Relaxed structures: P42/mnm MoO2(100) on Fd-3m YIr2(110)

6 cells of MoO2(100) on 2 of YIr2(110), with [001] along [1-10]; the film is strained by +2.0% and −1.8% in the plane and −0.7% along its normal. The learned potential PET-MAD placed the film on the substrate, for up to three pairs of terminations. DFT then relaxed up to 6 Å on each side of the interface, with the rest of the substrate held and the rest of the film rigid, and the same atoms of each slab alone.

The interface (40 Ir, 30 Mo, 60 O and 20 Y atoms), relaxed in r2SCAN+rVV10:
150
Lattice="5.3129 0 0 0 15.0272 0 0 0 40.32" pbc="T T F"
Ir 2.666 2.931 7.433
Ir 0.011 6.468 7.43
Ir 2.666 10.445 7.433
Ir 0.011 13.981 7.43
Y 0.003 3.662 8.394
Y 2.659 5.728 8.394
Y 0.003 11.175 8.394
Y 2.659 13.241 8.394
Ir 1.336 0.942 8.635
Ir 3.987 0.936 8.63
Ir 3.987 8.449 8.63
Ir 1.336 8.456 8.635
Ir 2.658 2.835 9.963
Ir 0 6.557 9.96
Ir 2.658 10.348 9.963
Ir 0 14.07 9.96
Y 5.311 1.878 11.225
Ir 1.327 4.693 11.233
Ir 3.988 4.697 11.23
Y 2.656 7.51 11.224
Y 5.311 9.392 11.225
Ir 1.327 12.207 11.233
Ir 3.988 12.21 11.23
Y 2.656 15.023 11.224
Ir 2.656 2.818 12.607
Ir 0 6.574 12.607
Ir 2.656 10.331 12.607
Ir 0 14.088 12.607
Ir 1.328 0.939 13.935
Ir 3.985 0.939 13.935
Y 0 3.757 13.935
Y 2.656 5.635 13.935
Ir 1.328 8.453 13.935
Ir 3.985 8.453 13.935
Y 0 11.27 13.935
Y 2.656 13.149 13.935
Ir 2.663 2.804 15.268
Ir 5.309 6.604 15.3
Ir 2.656 10.346 15.293
Ir 0 14.064 15.274
Y 2.657 0.02 16.474
Y 0.001 1.867 16.5
Ir 1.351 4.711 16.604
Ir 3.965 4.7 16.643
Y 5.31 9.415 16.625
Y 2.657 7.485 16.658
Ir 1.314 12.167 16.684
Ir 4.013 12.178 16.711
Ir 2.639 2.721 17.837
Ir 0.002 14.263 17.85
Ir 0.009 6.631 17.878
Ir 2.67 10.16 17.91
Y 0.02 3.707 19.015
Y 2.61 13.358 19.009
Ir 3.923 0.969 19.143
Ir 1.263 1.062 19.248
Ir 1.313 8.333 19.305
Ir 4.019 8.288 19.366
Y 2.699 5.678 19.457
Y 5.242 11.053 19.622
O 3.936 12.646 20.637
O 1.269 12.676 20.627
O 3.944 4.192 20.72
O 1.306 4.498 20.682
O 1.319 9.827 20.886
O 3.971 9.697 20.969
Mo 0.088 8.388 21.742
Mo 2.539 8.496 21.793
Mo 0.127 3.297 21.9
Mo 2.494 3.335 21.877
Mo 5.262 13.314 21.978
Mo 2.605 13.269 22.061
O 3.972 7.27 22.695
O 3.98 2.25 22.819
O 1.314 7.207 22.761
O 1.318 2.196 22.975
O 5.287 4.73 23.107
O 1.235 12.361 23.123
O 3.978 12.357 23.122
O 5.266 14.805 23.107
O 2.591 4.763 23.178
O 5.286 9.691 23.198
O 2.617 14.832 23.185
O 2.6 9.814 23.277
Mo 1.188 5.823 24.249
Mo 4.05 5.841 24.211
Mo 1.174 0.787 24.318
Mo 4.045 0.835 24.266
Mo 4.058 10.774 24.343
Mo 1.165 10.778 24.353
O 2.617 1.817 25.348
O 2.618 6.867 25.262
O 5.262 6.939 25.345
O 5.267 1.899 25.417
O 2.612 11.808 25.389
O 5.262 11.862 25.491
O 1.27 4.395 25.609
O 3.955 4.396 25.592
O 1.271 9.371 25.647
O 3.95 9.365 25.639
O 1.27 14.365 25.61
O 3.954 14.384 25.6
Mo 2.61 3.308 26.707
Mo 5.267 3.308 26.707
Mo 2.61 8.317 26.707
Mo 5.267 8.317 26.707
Mo 2.61 13.326 26.707
Mo 5.267 13.326 26.707
O 1.282 2.257 27.838
O 3.938 2.257 27.838
O 1.282 7.266 27.838
O 3.938 7.266 27.838
O 1.282 12.275 27.838
O 3.938 12.275 27.838
O 2.609 4.754 28.055
O 5.266 4.754 28.055
O 2.609 9.763 28.055
O 5.266 9.763 28.055
O 2.609 14.772 28.055
O 5.266 14.772 28.055
Mo 1.28 0.822 29.101
Mo 3.936 0.822 29.101
Mo 1.28 5.831 29.101
Mo 3.936 5.831 29.101
Mo 1.28 10.84 29.101
Mo 3.936 10.84 29.101
O 2.61 1.849 30.316
O 5.266 1.849 30.316
O 2.61 6.858 30.316
O 5.266 6.858 30.316
O 2.61 11.867 30.316
O 5.266 11.867 30.316
O 1.278 4.43 30.591
O 3.934 4.43 30.591
O 1.278 9.44 30.591
O 3.934 9.44 30.591
O 1.278 14.449 30.591
O 3.934 14.449 30.591
Mo 2.608 3.281 31.496
Mo 5.264 3.281 31.496
Mo 2.608 8.29 31.496
Mo 5.264 8.29 31.496
Mo 2.608 13.299 31.496
Mo 5.264 13.299 31.496
O 1.278 3.178 32.862
O 3.935 3.178 32.862
O 1.278 8.188 32.862
O 3.935 8.188 32.862
O 1.278 13.197 32.862
O 3.935 13.197 32.862

The strained slab of P42/mnm MoO2(100) alone (30 Mo and 60 O atoms), relaxed in r2SCAN+rVV10:
90
Lattice="5.3129 0 0 0 15.0272 0 0 0 25.6" pbc="T T F"
O 1.31 3.508 6.694
O 3.925 3.5 6.69
O 1.321 8.507 6.689
O 3.916 8.516 6.692
O 1.268 13.521 6.691
O 3.967 13.528 6.694
Mo 5.273 3.231 8.032
Mo 5.276 8.261 8.014
Mo 2.616 13.248 8.031
Mo 2.619 3.313 8.076
Mo 2.617 8.303 8.092
Mo 5.275 13.333 8.078
O 1.323 2.025 8.814
O 3.912 2.023 8.814
O 1.283 7.034 8.815
O 3.953 7.036 8.814
O 1.255 12.042 8.815
O 3.98 12.043 8.813
O 5.274 4.614 9.232
O 5.274 9.617 9.248
O 2.617 14.62 9.245
O 2.618 4.724 9.312
O 2.618 9.736 9.301
O 5.274 14.752 9.304
Mo 1.413 0.736 10.417
Mo 3.823 0.735 10.417
Mo 1.169 5.744 10.416
Mo 4.068 5.745 10.416
Mo 1.167 10.753 10.416
Mo 4.067 10.754 10.417
O 5.274 1.802 11.383
O 2.618 6.816 11.387
O 2.617 11.823 11.382
O 2.618 1.892 11.47
O 5.274 6.897 11.468
O 5.275 11.912 11.468
O 1.266 4.352 11.733
O 3.969 4.353 11.733
O 1.276 9.364 11.736
O 3.959 9.364 11.735
O 1.311 14.372 11.735
O 3.924 14.373 11.736
Mo 2.618 3.27 12.82
Mo 5.274 3.27 12.82
Mo 2.618 8.28 12.82
Mo 5.274 8.28 12.82
Mo 2.618 13.289 12.82
Mo 5.274 13.289 12.82
O 1.289 2.219 13.952
O 3.946 2.219 13.952
O 1.289 7.228 13.952
O 3.946 7.228 13.952
O 1.289 12.237 13.952
O 3.946 12.237 13.952
O 2.617 4.716 14.169
O 5.273 4.716 14.169
O 2.617 9.725 14.169
O 5.273 9.725 14.169
O 2.617 14.734 14.169
O 5.273 14.734 14.169
Mo 1.287 0.784 15.214
Mo 3.943 0.784 15.214
Mo 1.287 5.793 15.214
Mo 3.943 5.793 15.214
Mo 1.287 10.803 15.214
Mo 3.943 10.803 15.214
O 2.617 1.811 16.429
O 5.274 1.811 16.429
O 2.617 6.82 16.429
O 5.274 6.82 16.429
O 2.617 11.829 16.429
O 5.274 11.829 16.429
O 1.285 4.393 16.704
O 3.942 4.393 16.704
O 1.285 9.402 16.704
O 3.942 9.402 16.704
O 1.285 14.411 16.704
O 3.942 14.411 16.704
Mo 2.615 3.243 17.609
Mo 5.272 3.243 17.609
Mo 2.615 8.252 17.609
Mo 5.272 8.252 17.609
Mo 2.615 13.261 17.609
Mo 5.272 13.261 17.609
O 1.286 3.141 18.976
O 3.942 3.141 18.976
O 1.286 8.15 18.976
O 3.942 8.15 18.976
O 1.286 13.159 18.976
O 3.942 13.159 18.976

The interface (40 Ir, 30 Mo, 60 O and 20 Y atoms), relaxed in r2SCAN+rVV10:
150
Lattice="5.3129 0 0 0 15.0272 0 0 0 40.32" pbc="T T F"
Ir 2.671 2.951 7.349
Ir 2.671 10.465 7.349
Y 0.003 3.569 8.318
Y 0.003 11.083 8.318
Y 2.659 5.704 8.432
Y 2.659 13.218 8.432
Ir 1.335 0.931 8.659
Ir 3.989 0.931 8.659
Ir 1.335 8.445 8.659
Ir 3.989 8.445 8.659
Ir 0.002 6.498 9.668
Ir 0.002 14.012 9.668
Ir 2.658 2.82 9.887
Ir 2.658 10.334 9.887
Ir 1.316 4.687 11.119
Ir 3.998 4.69 11.112
Ir 1.316 12.201 11.119
Ir 3.998 12.204 11.112
Y 5.311 1.883 11.161
Y 2.655 7.486 11.163
Y 5.311 9.396 11.161
Y 2.655 15 11.163
Ir 0 6.569 12.435
Ir 0 14.082 12.435
Ir 2.657 2.826 12.494
Ir 2.657 10.339 12.494
Ir 1.328 0.939 13.796
Ir 3.985 0.939 13.796
Y 0 3.757 13.796
Y 2.656 5.635 13.796
Ir 1.328 8.453 13.796
Ir 3.985 8.453 13.796
Y 0 11.27 13.796
Y 2.656 13.149 13.796
Ir 0.016 6.51 15.068
Ir 2.639 10.333 15.112
Ir 0.006 14.067 15.088
Ir 2.665 2.755 15.22
Y 0.002 9.352 16.338
Y 2.679 7.502 16.366
Ir 3.962 12.199 16.438
Y 0.038 1.941 16.532
Ir 1.366 4.701 16.469
Ir 4.019 4.704 16.508
Ir 1.343 12.284 16.512
Y 2.709 15.004 16.54
Ir 0.016 6.585 17.727
Ir 2.662 10.312 17.672
Ir 5.298 14.193 17.716
Ir 2.739 2.864 17.896
Ir 1.259 0.965 18.95
Ir 3.927 8.426 18.877
Y 0.012 11.176 18.912
Y 2.633 5.72 19.046
Ir 3.948 1.067 19.418
Y 5.228 3.761 19.37
Y 2.795 13.397 19.65
Ir 0.705 7.72 19.955
Ir 2.132 9.643 20.09
Ir 2.269 2.713 20.587
O 1.552 11.717 20.609
O 4.25 11.761 20.731
O 1.58 4.716 20.803
O 4.16 5.234 20.757
O 4.33 14.52 20.871
O 1.717 14.593 21.125
Mo 0.294 0.838 21.748
Mo 0.443 6.196 21.739
Mo 3.173 0.781 21.919
Mo 2.839 5.86 22.118
Mo 0.293 11 22.059
Mo 2.914 11.048 22.062
O 1.707 2.038 22.732
O 4.402 2.027 22.889
O 4.258 7.03 22.89
O 1.668 7.082 23.052
O 0.315 4.535 23.186
O 1.588 11.995 23.152
O 4.33 11.966 23.195
O 2.948 4.444 23.301
O 0.317 9.463 23.279
O 2.99 9.58 23.258
O 0.301 14.634 23.292
O 2.991 14.478 23.419
Mo 4.448 3.431 24.322
Mo 1.513 3.454 24.342
Mo 1.766 8.503 24.403
Mo 4.207 8.469 24.364
Mo 1.533 13.532 24.439
Mo 4.43 13.514 24.438
O 2.972 2.395 25.357
O 0.322 7.457 25.433
O 0.32 2.329 25.46
O 2.985 7.372 25.491
O 2.977 12.485 25.479
O 0.334 12.424 25.568
O 1.621 4.872 25.699
O 4.328 4.892 25.706
O 1.667 9.931 25.714
O 4.29 9.913 25.711
O 1.637 14.928 25.752
O 4.32 14.922 25.755
Mo 0.322 0.96 26.802
Mo 2.979 0.96 26.802
Mo 0.322 5.969 26.802
Mo 2.979 5.969 26.802
Mo 0.322 10.978 26.802
Mo 2.979 10.978 26.802
O 1.65 2.011 27.934
O 4.307 2.011 27.934
O 1.65 7.02 27.934
O 4.307 7.02 27.934
O 1.65 12.029 27.934
O 4.307 12.029 27.934
O 0.321 4.524 28.15
O 2.978 4.524 28.15
O 0.321 9.533 28.15
O 2.978 9.533 28.15
O 0.321 14.542 28.15
O 2.978 14.542 28.15
Mo 1.648 3.446 29.196
Mo 4.304 3.446 29.196
Mo 1.648 8.455 29.196
Mo 4.304 8.455 29.196
Mo 1.648 13.464 29.196
Mo 4.304 13.464 29.196
O 0.322 2.419 30.411
O 2.978 2.419 30.411
O 0.322 7.428 30.411
O 2.978 7.428 30.411
O 0.322 12.438 30.411
O 2.978 12.438 30.411
O 1.646 4.847 30.686
O 4.303 4.847 30.686
O 1.646 9.856 30.686
O 4.303 9.856 30.686
O 1.646 14.865 30.686
O 4.303 14.865 30.686
Mo 0.32 0.987 31.591
Mo 2.977 0.987 31.591
Mo 0.32 5.996 31.591
Mo 2.977 5.996 31.591
Mo 0.32 11.005 31.591
Mo 2.977 11.005 31.591
O 1.647 1.09 32.958
O 4.303 1.09 32.958
O 1.647 6.099 32.958
O 4.303 6.099 32.958
O 1.647 11.108 32.958
O 4.303 11.108 32.958

The interface (40 Ir, 30 Mo, 60 O and 20 Y atoms), relaxed in r2SCAN+rVV10:
150
Lattice="5.3129 0 0 0 15.0272 0 0 0 38.4" pbc="T T F"
Y 0.009 2.041 6.674
Y 2.666 7.357 6.676
Y 0.009 9.554 6.674
Y 2.666 14.871 6.676
Ir 1.335 4.7 6.856
Ir 3.994 4.692 6.856
Ir 1.335 12.213 6.856
Ir 3.994 12.206 6.856
Ir 2.66 2.734 7.819
Ir 0.002 6.66 7.816
Ir 2.66 10.248 7.819
Ir 0.002 14.174 7.816
Ir 1.332 0.938 9.253
Ir 3.986 0.94 9.254
Y 0.004 3.767 9.327
Y 2.66 5.625 9.327
Ir 1.332 8.451 9.253
Ir 3.986 8.454 9.254
Y 0.004 11.28 9.327
Y 2.66 13.139 9.327
Ir 2.658 2.808 10.547
Ir 0.001 6.583 10.546
Ir 2.658 10.322 10.547
Ir 0.001 14.097 10.546
Y 2.656 0 11.905
Y 0 1.878 11.905
Ir 1.328 4.696 11.905
Ir 3.985 4.696 11.905
Y 2.656 7.514 11.905
Y 0 9.392 11.905
Ir 1.328 12.21 11.905
Ir 3.985 12.21 11.905
Ir 2.656 2.818 13.233
Ir 0 6.574 13.233
Ir 2.656 10.331 13.233
Ir 0 14.088 13.233
Ir 1.317 0.945 14.56
Ir 3.998 0.947 14.554
Y 0.005 3.719 14.58
Y 2.659 5.699 14.633
Ir 1.329 8.456 14.574
Ir 3.979 8.452 14.568
Y 5.308 11.259 14.609
Y 2.651 13.174 14.63
Ir 5.303 14.134 15.839
Ir 2.664 2.654 15.906
Ir 0.004 6.669 15.924
Ir 2.653 10.207 15.928
Ir 1.351 4.617 17.046
Ir 3.976 4.614 17.065
Ir 1.319 12.283 17.131
Ir 3.977 12.284 17.137
Y 5.31 9.484 17.444
Y 5.307 1.982 17.533
Y 2.641 14.92 17.538
Y 2.676 7.263 17.845
Ir 2.655 2.876 18.438
Ir 0.023 6.254 18.429
Ir 2.653 10.331 18.432
Ir 5.297 14.15 18.494
O 2.615 1.152 19.475
O 0.045 10.166 19.527
O 5.293 0.955 19.564
O 2.642 6.371 19.863
O 2.64 11.513 20.02
O 5.303 6.909 20.237
Mo 1.415 0.038 20.726
Mo 4.126 5.28 20.671
Mo 3.831 15.024 20.661
Mo 1.218 5.34 20.782
Mo 3.858 10.09 20.793
Mo 1.408 10.158 20.899
O 2.677 4.073 21.522
O 0.002 3.963 21.595
O 5.271 14.011 21.707
O 2.635 8.932 21.774
O 5.274 9.058 21.827
O 2.638 13.941 21.785
O 3.959 1.47 21.925
O 1.345 1.557 22.008
O 3.995 11.44 22.116
O 3.97 6.357 22.237
O 1.326 11.54 22.198
O 1.294 6.495 22.302
Mo 2.759 2.618 23.052
Mo 5.192 2.587 23.052
Mo 2.752 7.548 23.244
Mo 5.173 7.618 23.204
Mo 2.775 12.609 23.202
Mo 5.198 12.623 23.182
O 1.328 3.669 24.097
O 3.986 3.742 24.176
O 1.312 8.654 24.213
O 1.319 13.652 24.209
O 3.949 8.727 24.289
O 3.986 13.731 24.282
O 2.669 1.193 24.456
O 5.293 1.177 24.465
O 2.66 11.196 24.533
O 5.291 11.204 24.532
O 2.662 6.214 24.593
O 5.292 6.227 24.574
Mo 1.322 0.104 25.579
Mo 3.978 0.104 25.579
Mo 1.322 5.113 25.579
Mo 3.978 5.113 25.579
Mo 1.322 10.122 25.579
Mo 3.978 10.122 25.579
O 2.65 4.062 26.711
O 5.306 4.062 26.711
O 2.65 9.071 26.711
O 5.306 9.071 26.711
O 2.65 14.08 26.711
O 5.306 14.08 26.711
O 1.321 1.549 26.927
O 3.977 1.549 26.927
O 1.321 6.558 26.927
O 3.977 6.558 26.927
O 1.321 11.567 26.927
O 3.977 11.567 26.927
Mo 2.647 2.627 27.973
Mo 5.304 2.627 27.973
Mo 2.647 7.636 27.973
Mo 5.304 7.636 27.973
Mo 2.647 12.645 27.973
Mo 5.304 12.645 27.973
O 1.321 3.654 29.188
O 3.978 3.654 29.188
O 1.321 8.663 29.188
O 3.978 8.663 29.188
O 1.321 13.672 29.188
O 3.978 13.672 29.188
O 2.646 1.226 29.463
O 5.302 1.226 29.463
O 2.646 6.235 29.463
O 5.302 6.235 29.463
O 2.646 11.244 29.463
O 5.302 11.244 29.463
Mo 1.319 0.076 30.368
Mo 3.976 0.076 30.368
Mo 1.319 5.085 30.368
Mo 3.976 5.085 30.368
Mo 1.319 10.095 30.368
Mo 3.976 10.095 30.368
O 2.646 4.983 31.734
O 5.302 4.983 31.734
O 2.646 9.992 31.734
O 5.302 9.992 31.734
O 2.646 15.001 31.734
O 5.302 15.001 31.734
